Relaxed crystal structures

In3SbS2 (Pmn21), relaxed in r2SCAN+rVV10:
{"group": "Pmn2_1", "cell": {"a": 4.13, "b": 17.005, "c": 4.192}, "sites": [["In", "2a", 0, 0.0777, 0], ["In", "2a", 0, 0.4223, 0.0525], ["In", "2a", 0, 0.7422, 0.0868], ["Sb", "2a", 0, 0.2458, 0.091], ["S", "2a", 0, 0.5788, 0.0844], ["S", "2a", 0, 0.9282, 0.0879]]}

InSbSe (P3m1), relaxed in r2SCANh:
{"group": "P3m1", "cell": {"a": 4.066, "c": 13.966}, "sites": [["In", "1b", "1/3", "2/3", 0.1016], ["In", "1b", "1/3", "2/3", 0.9015], ["Se", "1a", 0, 0, 0.1901], ["Se", "1a", 0, 0, 0.813], ["Sb", "1b", "1/3", "2/3", 0.4429], ["Sb", "1c", "2/3", "1/3", 0.5584]]}

InSbS (P3m1), relaxed in r2SCAN+rVV10:
{"group": "P3m1", "cell": {"a": 3.972, "c": 13.004}, "sites": [["In", "1b", "1/3", "2/3", 0.1083], ["In", "1b", "1/3", "2/3", 0.8931], ["S", "1a", 0, 0, 0.1938], ["S", "1a", 0, 0, 0.8074], ["Sb", "1b", "1/3", "2/3", 0.4379], ["Sb", "1c", "2/3", "1/3", 0.565]]}

In2SbSe2 (P-3m1), relaxed in r2SCAN+rVV10:
{"group": "P-3m1", "cell": {"a": 4.038, "c": 21.9}, "sites": [["Se", "2d", "1/3", "2/3", 0.0716], ["In", "2d", "2/3", "1/3", 0.129], ["In", "2d", "2/3", "1/3", 0.2563], ["Se", "2d", "1/3", "2/3", 0.314], ["Sb", "2d", "2/3", "1/3", 0.4627]]}

In2SbS2 (P-3m1), relaxed in r2SCAN+rVV10:
{"group": "P-3m1", "cell": {"a": 3.924, "c": 21.339}, "sites": [["S", "2d", "1/3", "2/3", 0.0704], ["In", "2d", "2/3", "1/3", 0.1235], ["In", "2d", "2/3", "1/3", 0.2545], ["S", "2d", "1/3", "2/3", 0.3081], ["Sb", "2d", "2/3", "1/3", 0.4608]]}

CsIn2SbSe2 (P-4m2), relaxed in r2SCAN+rVV10:
{"group": "P-4m2", "cell": {"a": 4.333, "c": 10.763}, "sites": [["Sb", "1a", 0, 0, 0], ["In", "2g", 0, 0.5, 0.1597], ["Se", "2f", 0.5, 0.5, 0.3027], ["Cs", "1d", 0, 0, 0.5]]}

In2SbSeS (P-3m1), relaxed in r2SCAN+rVV10:
{"group": "P-3m1", "cell": {"a": 3.983, "c": 21.551}, "sites": [["S", "2d", "1/3", "2/3", 0.069], ["In", "2d", "2/3", "1/3", 0.1199], ["In", "2d", "2/3", "1/3", 0.2495], ["Se", "2d", "1/3", "2/3", 0.3095], ["Sb", "2d", "2/3", "1/3", 0.4616]]}

In2SbSe2 (R-3m), relaxed in r2SCAN+rVV10:
{"group": "R-3m", "cell": {"a": 4.052, "c": 64.839}, "sites": [["Se", "6c", 0, 0, 0.3575], ["In", "6c", 0, 0, 0.7101], ["In", "6c", 0, 0, 0.7531], ["Se", "6c", 0, 0, 0.4391], ["Sb", "6c", 0, 0, 0.1542]]}

In3SbSe3 (P3m1), relaxed in r2SCAN+rVV10:
{"group": "P3m1", "cell": {"a": 4.042, "c": 30.056}, "sites": [["In", "1a", 0, 0, 0.0464], ["In", "1a", 0, 0, 0.9537], ["Se", "1b", "1/3", "2/3", 0.0881], ["Se", "1b", "1/3", "2/3", 0.9119], ["Se", "1a", 0, 0, 0.1925], ["In", "1b", "1/3", "2/3", 0.2342], ["In", "1b", "1/3", "2/3", 0.327], ["Se", "1a", 0, 0, 0.3689], ["Sb", "1c", "2/3", "1/3", 0.4738], ["Sb", "1b", "1/3", "2/3", 0.5279], ["Se", "1a", 0, 0, 0.6328], ["In", "1c", "2/3", "1/3", 0.6747], ["In", "1c", "2/3", "1/3", 0.7675], ["Se", "1a", 0, 0, 0.8092]]}

In3SbSe3 (Pnma), relaxed in r2SCAN+rVV10:
{"group": "Pnma", "cell": {"a": 39.325, "b": 4.139, "c": 4.779}, "sites": [["Sb", "4c", 0.0143, 0.25, 0.1707], ["In", "4c", 0.0745, 0.25, 0.8574], ["Se", "4c", 0.0818, 0.75, 0.5082], ["Se", "4c", 0.1389, 0.25, 0.009], ["In", "4c", 0.1471, 0.75, 0.3621], ["In", "4c", 0.2127, 0.75, 0.6014], ["Se", "4c", 0.2225, 0.25, 0.9533]]}

In3SbSe3 (Pm), relaxed in r2SCAN+rVV10:
{"group": "Pm", "cell": {"a": 6.891, "b": 4.04, "c": 15.933, "beta": 82.91}, "sites": [["Se", "1a", 0, 0, 0], ["Se", "1b", 0.5016, 0.5, -0.0025], ["In", "1a", 0.315, 0, 0.0794], ["In", "1b", 0.8112, 0.5, 0.0802], ["In", "1a", 0.2631, 0, 0.2558], ["In", "1b", 0.7625, 0.5, 0.2562], ["Se", "1a", 0.9045, 0, 0.3362], ["Se", "1b", 0.4046, 0.5, 0.3361], ["Se", "1a", 0.192, 0, 0.5232], ["Se", "1b", 0.6871, 0.5, 0.5442], ["In", "1a", 0.4839, 0, 0.6169], ["In", "1b", 0.0204, 0.5, 0.6102], ["Sb", "1a", 0.3429, 0, 0.7904], ["Sb", "1b", 0.0534, 0.5, 0.7857]]}
